Relaxed structures: R-3m Bi(01-12) on Pm-3m ScPt3(110)

6 cells of Bi(01-12) on 6 of ScPt3(110), with [01-1-1] along [1-12]; the film is strained by +1.6% and +1.4% in the plane and −0.4% along its normal. The learned potential PET-MAD placed the film on the substrate, for up to three pairs of terminations. DFT then relaxed up to 6 Å on each side of the interface, with the rest of the substrate held and the rest of the film rigid, and the same atoms of each slab alone.

The interface (Bi48Pt90Sc30), relaxed in r2SCAN+rVV10:
168
Lattice="7.9469 5.6193 0 -7.9469 11.2386 0 0 0 38.4" pbc="T T F"
Sc -0.001 2.812 7.169
Sc 3.972 2.812 7.169
Sc -3.974 8.431 7.169
Sc -0.001 8.431 7.169
Sc 3.972 8.431 7.169
Sc -0.001 14.051 7.169
Pt -3.971 5.617 7.266
Pt 0.002 5.617 7.266
Pt 3.975 5.617 7.266
Pt -7.945 11.236 7.266
Pt -3.971 11.236 7.266
Pt 0.002 11.236 7.266
Pt 1.986 1.426 8.386
Pt -1.987 4.194 8.386
Pt 1.986 4.194 8.386
Pt -1.987 7.045 8.386
Pt 1.986 7.045 8.386
Pt 5.96 7.045 8.386
Pt -5.96 9.813 8.386
Pt -1.987 9.813 8.386
Pt 1.986 9.813 8.386
Pt -1.987 12.664 8.386
Pt 1.986 12.664 8.386
Pt -1.987 15.432 8.386
Pt 0.001 2.813 9.851
Pt 3.974 2.813 9.851
Sc -0.003 5.62 9.906
Sc 3.97 5.62 9.906
Sc 7.944 5.62 9.906
Pt -3.973 8.432 9.851
Pt 0.001 8.432 9.851
Pt 3.974 8.432 9.851
Sc -3.977 11.24 9.906
Sc -0.003 11.24 9.906
Sc 3.97 11.24 9.906
Pt 0.001 14.052 9.851
Pt 1.986 1.41 11.287
Pt -1.987 4.209 11.287
Pt 1.987 4.209 11.287
Pt -1.987 7.03 11.287
Pt 1.986 7.03 11.287
Pt 5.96 7.03 11.287
Pt -5.96 9.829 11.287
Pt -1.986 9.829 11.287
Pt 1.987 9.829 11.287
Pt -1.987 12.649 11.287
Pt 1.986 12.649 11.287
Pt -1.986 15.448 11.287
Pt 0 0 12.674
Sc 0 2.81 12.674
Sc 3.973 2.81 12.674
Pt -3.973 5.619 12.674
Pt 0 5.619 12.674
Pt 3.973 5.619 12.674
Sc -3.973 8.429 12.674
Sc 0 8.429 12.674
Sc 3.973 8.429 12.674
Pt -3.973 11.238 12.674
Pt 0 11.238 12.674
Sc 0 14.048 12.674
Pt 1.987 1.405 14.079
Pt -1.987 4.214 14.079
Pt 1.987 4.215 14.079
Pt 5.96 4.214 14.079
Pt -1.987 7.024 14.079
Pt 1.987 7.024 14.079
Pt 5.96 7.024 14.079
Pt -5.96 9.834 14.079
Pt -1.987 9.834 14.079
Pt 1.987 9.834 14.079
Pt -1.987 12.643 14.079
Pt 1.987 12.643 14.079
Pt -0.002 2.81 15.46
Sc -3.972 5.617 15.499
Sc -0.002 5.62 15.493
Sc 3.973 5.62 15.492
Pt -3.971 8.423 15.467
Pt 0 8.428 15.462
Pt 3.974 8.429 15.465
Sc -7.942 11.237 15.49
Sc -3.969 11.233 15.491
Sc 0.005 11.237 15.494
Pt -3.971 14.047 15.459
Pt 0.007 14.045 15.46
Pt -1.988 4.214 16.892
Pt 1.987 4.211 16.875
Pt -1.988 7.019 16.895
Pt 1.979 7.025 16.89
Pt 5.96 7.022 16.884
Pt -5.951 9.828 16.884
Pt -1.975 9.828 16.888
Pt 1.989 9.832 16.889
Pt -5.958 12.638 16.881
Pt -1.981 12.642 16.877
Pt 1.994 12.638 16.897
Pt -1.975 15.451 16.879
Sc 0.001 2.809 18.196
Sc -3.971 8.422 18.208
Sc -0.001 8.424 18.203
Sc 3.974 8.427 18.201
Sc -3.966 14.043 18.187
Sc 0.01 14.037 18.2
Pt 0.006 5.604 18.299
Pt 3.965 5.617 18.279
Pt -7.935 11.235 18.282
Pt -3.947 11.232 18.279
Pt -0.002 11.24 18.3
Pt 3.974 11.229 18.319
Pt 1.987 4.187 19.644
Pt -1.964 4.199 19.701
Pt 5.974 4.257 19.653
Pt -1.96 6.963 19.685
Pt 1.991 7 19.687
Pt 5.953 7 19.657
Pt -1.98 9.836 19.688
Pt -5.931 9.852 19.661
Pt 1.964 9.861 19.673
Pt -5.939 12.6 19.664
Pt 1.967 12.631 19.706
Pt -1.964 12.668 19.656
Bi 0.017 2.568 21.278
Bi 3.991 2.855 21.257
Bi -3.914 8.259 21.281
Bi 0.002 8.418 21.272
Bi 3.928 8.52 21.275
Bi 0.028 14.276 21.281
Bi -5.148 11.159 21.945
Bi 1.629 5.521 22.003
Bi 5.425 5.667 21.999
Bi -1.584 11.326 22.013
Bi -1.663 5.544 22.084
Bi 1.699 11.265 22.096
Bi -0.902 3.065 24.93
Bi 6.749 5.645 24.913
Bi -3.53 6.757 24.919
Bi -6.209 10.52 24.889
Bi 2.798 2.771 25.005
Bi 3.089 5.806 24.982
Bi 4.104 9.36 24.954
Bi 0.399 9.583 25.035
Bi 1.464 13.106 24.975
Bi -2.204 13.331 24.999
Bi 0.109 6.571 25.093
Bi -2.558 10.306 25.052
Bi 2.441 2.566 28.215
Bi -0.552 3.255 28.21
Bi 6.415 5.375 28.215
Bi 3.421 6.065 28.21
Bi -0.208 6.312 28.215
Bi -3.201 7.002 28.21
Bi 3.765 9.121 28.215
Bi 0.772 9.811 28.21
Bi -2.857 10.058 28.215
Bi -5.85 10.748 28.21
Bi 1.117 12.867 28.215
Bi -1.877 13.557 28.21
Bi 2.812 2.833 31.272
Bi -0.848 3.057 31.255
Bi 6.785 5.643 31.272
Bi 3.125 5.867 31.255
Bi 0.163 6.58 31.272
Bi -3.497 6.803 31.255
Bi 4.136 9.389 31.272
Bi 0.476 9.613 31.255
Bi -2.486 10.326 31.272
Bi -6.146 10.549 31.255
Bi 1.487 13.135 31.272
Bi -2.173 13.359 31.255

The strained slab of R-3m Bi(01-12) alone (Bi48), relaxed in r2SCAN+rVV10:
48
Lattice="7.9469 5.6193 0 -7.9469 11.2386 0 0 0 23.04" pbc="T T F"
Bi 2.459 2.42 6.741
Bi -0.513 3.126 6.732
Bi 6.434 5.228 6.744
Bi 3.462 5.936 6.731
Bi -0.19 6.165 6.741
Bi -3.162 6.872 6.732
Bi 3.781 8.974 6.741
Bi 0.814 9.682 6.733
Bi -2.838 9.91 6.741
Bi -5.809 10.62 6.733
Bi 1.136 12.722 6.744
Bi -1.836 13.427 6.733
Bi 2.793 2.648 9.766
Bi -0.836 2.893 9.753
Bi 6.768 5.459 9.766
Bi 3.139 5.703 9.754
Bi 0.143 6.396 9.766
Bi -3.486 6.641 9.752
Bi 4.118 9.207 9.765
Bi 0.489 9.45 9.754
Bi -2.504 10.143 9.766
Bi -6.132 10.386 9.754
Bi 1.469 12.952 9.767
Bi -2.16 13.196 9.753
Bi -0.509 3.208 13.247
Bi 3.464 6.018 13.247
Bi -3.158 6.954 13.247
Bi 0.815 9.764 13.247
Bi -5.807 10.7 13.247
Bi -1.834 13.51 13.247
Bi 2.484 2.518 13.252
Bi 6.457 5.328 13.252
Bi -0.165 6.264 13.252
Bi 3.808 9.074 13.252
Bi -2.814 10.011 13.252
Bi 1.159 12.82 13.252
Bi 2.854 2.786 16.309
Bi -0.806 3.01 16.292
Bi 6.828 5.596 16.309
Bi 3.168 5.819 16.292
Bi 0.205 6.532 16.309
Bi -3.455 6.756 16.292
Bi 4.179 9.342 16.309
Bi 0.519 9.566 16.292
Bi -2.444 10.278 16.309
Bi -6.104 10.502 16.292
Bi 1.53 13.088 16.309
Bi -2.13 13.312 16.292

The interface (Bi48Pt90Sc30), relaxed in r2SCAN+rVV10:
168
Lattice="7.9469 5.6193 0 -7.9469 11.2386 0 0 0 38.4" pbc="T T F"
Pt -1.984 4.247 6.995
Pt 1.989 4.247 6.995
Pt 5.962 4.247 6.995
Pt -1.985 7.003 6.993
Pt 1.988 7.003 6.993
Pt 5.962 7.003 6.993
Pt -5.958 9.866 6.995
Pt -1.984 9.866 6.995
Pt 1.989 9.866 6.995
Pt -5.959 12.623 6.993
Pt -1.985 12.623 6.993
Pt 1.988 12.623 6.993
Sc 0.003 0.007 8.236
Sc -3.97 5.627 8.236
Sc 0.003 5.627 8.236
Sc 3.977 5.627 8.236
Sc -3.97 11.246 8.236
Sc 0.003 11.246 8.236
Pt 0.003 2.816 8.305
Pt 3.976 2.816 8.305
Pt -3.971 8.435 8.305
Pt 0.003 8.435 8.305
Pt 3.976 8.435 8.305
Pt 0.003 14.055 8.305
Pt 1.988 1.411 9.714
Pt -1.986 4.213 9.716
Pt 1.988 4.213 9.716
Pt 5.961 4.213 9.716
Pt -1.986 7.03 9.714
Pt 1.988 7.03 9.714
Pt 5.961 7.03 9.714
Pt -5.959 9.833 9.716
Pt -1.986 9.833 9.716
Pt 1.987 9.833 9.716
Pt -1.986 12.649 9.714
Pt 1.988 12.649 9.714
Pt 0.001 0.003 11.086
Sc 0.002 2.811 11.084
Sc 3.975 2.811 11.084
Pt -3.973 5.622 11.086
Pt 0.001 5.622 11.086
Pt 3.974 5.622 11.086
Sc -3.972 8.431 11.084
Sc 0.002 8.431 11.084
Sc 3.975 8.431 11.084
Pt -3.973 11.242 11.086
Pt 0.001 11.242 11.086
Sc 0.002 14.05 11.084
Pt 1.987 1.405 12.469
Pt -1.987 4.214 12.469
Pt 1.987 4.215 12.469
Pt 5.96 4.214 12.469
Pt -1.987 7.024 12.469
Pt 1.987 7.024 12.469
Pt 5.96 7.024 12.469
Pt -5.96 9.834 12.469
Pt -1.987 9.834 12.469
Pt 1.987 9.834 12.469
Pt -1.987 12.643 12.469
Pt 1.987 12.643 12.469
Sc 0 0 13.874
Pt 0 2.81 13.874
Pt 3.973 2.81 13.874
Sc -3.973 5.619 13.874
Sc 0 5.619 13.874
Sc 3.973 5.619 13.874
Pt -3.973 8.429 13.874
Pt 0 8.429 13.874
Pt 3.973 8.429 13.874
Sc -3.973 11.238 13.874
Sc 0 11.238 13.874
Pt 0 14.048 13.874
Pt -1.984 4.221 15.263
Pt 1.994 4.218 15.269
Pt 5.964 4.221 15.267
Pt -1.989 7.01 15.253
Pt 1.986 7.013 15.263
Pt 5.968 7.018 15.269
Pt -5.968 9.838 15.266
Pt -1.986 9.844 15.261
Pt 1.988 9.846 15.253
Pt -5.964 12.635 15.266
Pt -1.994 12.637 15.27
Pt 1.984 12.634 15.263
Sc -3.98 8.424 16.627
Sc -0.001 8.427 16.623
Sc 3.98 8.429 16.627
Sc 0.008 2.812 16.686
Pt -0.004 5.604 16.672
Pt 3.985 5.623 16.672
Pt -3.983 11.229 16.672
Pt 0.002 11.248 16.673
Pt 3.973 11.236 16.698
Sc -3.973 14.045 16.674
Sc -0.008 14.041 16.685
Pt 0 16.855 16.681
Pt 1.989 1.419 18.138
Pt -1.99 4.205 18.124
Pt 1.969 4.203 18.141
Pt -2.008 7.012 18.08
Pt 1.963 6.998 18.085
Pt 5.994 7.027 18.135
Pt -5.989 9.823 18.13
Pt 2.003 9.839 18.081
Pt -1.965 9.85 18.085
Pt -1.97 12.646 18.145
Pt 1.987 12.647 18.123
Pt -1.986 15.427 18.14
Sc 3.977 5.626 19.322
Sc -3.975 11.22 19.327
Sc -0.081 5.65 19.362
Pt -3.927 8.427 19.407
Pt -0.002 8.426 19.406
Pt 3.926 8.433 19.402
Sc 0.074 11.194 19.366
Sc 0.004 16.849 19.357
Pt 3.969 2.806 19.498
Sc 3.969 11.237 19.47
Pt 0.036 2.815 19.616
Pt -0.026 14.029 19.61
Bi 1.931 7.752 21.132
Bi -1.933 9.02 21.16
Bi 5.786 8.245 21.273
Bi -5.781 8.477 21.288
Bi 0.896 1.372 21.971
Bi 4.014 4.325 22.019
Bi 0.814 4.578 22.003
Bi -0.82 12.202 22.028
Bi -4 12.537 22.02
Bi -0.884 15.418 21.971
Bi -2.196 5.748 22.076
Bi 2.196 10.992 22.082
Bi -5.113 9.122 24.994
Bi 0.129 1.506 25.11
Bi -2.505 5.151 25.09
Bi 5.109 7.728 25.06
Bi 1.466 8.106 25.093
Bi -1.47 8.708 25.112
Bi 2.497 11.702 25.082
Bi -0.135 15.324 25.12
Bi 4.063 4.347 25.206
Bi 1.087 5.099 25.198
Bi -1.089 11.717 25.194
Bi -4.062 12.491 25.218
Bi 0.483 1.73 28.404
Bi 4.457 4.54 28.404
Bi 0.827 4.786 28.409
Bi -2.166 5.476 28.404
Bi 4.801 7.596 28.409
Bi 1.808 8.286 28.404
Bi -1.822 8.532 28.409
Bi -4.815 9.222 28.404
Bi 2.152 11.342 28.409
Bi -0.841 12.032 28.404
Bi -4.471 12.278 28.409
Bi -0.497 15.088 28.409
Bi 0.187 1.532 31.449
Bi 4.16 4.341 31.449
Bi -2.462 5.278 31.449
Bi 1.511 8.087 31.449
Bi -5.111 9.024 31.449
Bi -1.138 11.833 31.449
Bi 1.198 5.054 31.466
Bi 5.171 7.864 31.466
Bi -1.451 8.8 31.466
Bi 2.522 11.61 31.466
Bi -4.1 12.546 31.466
Bi -0.126 15.356 31.466
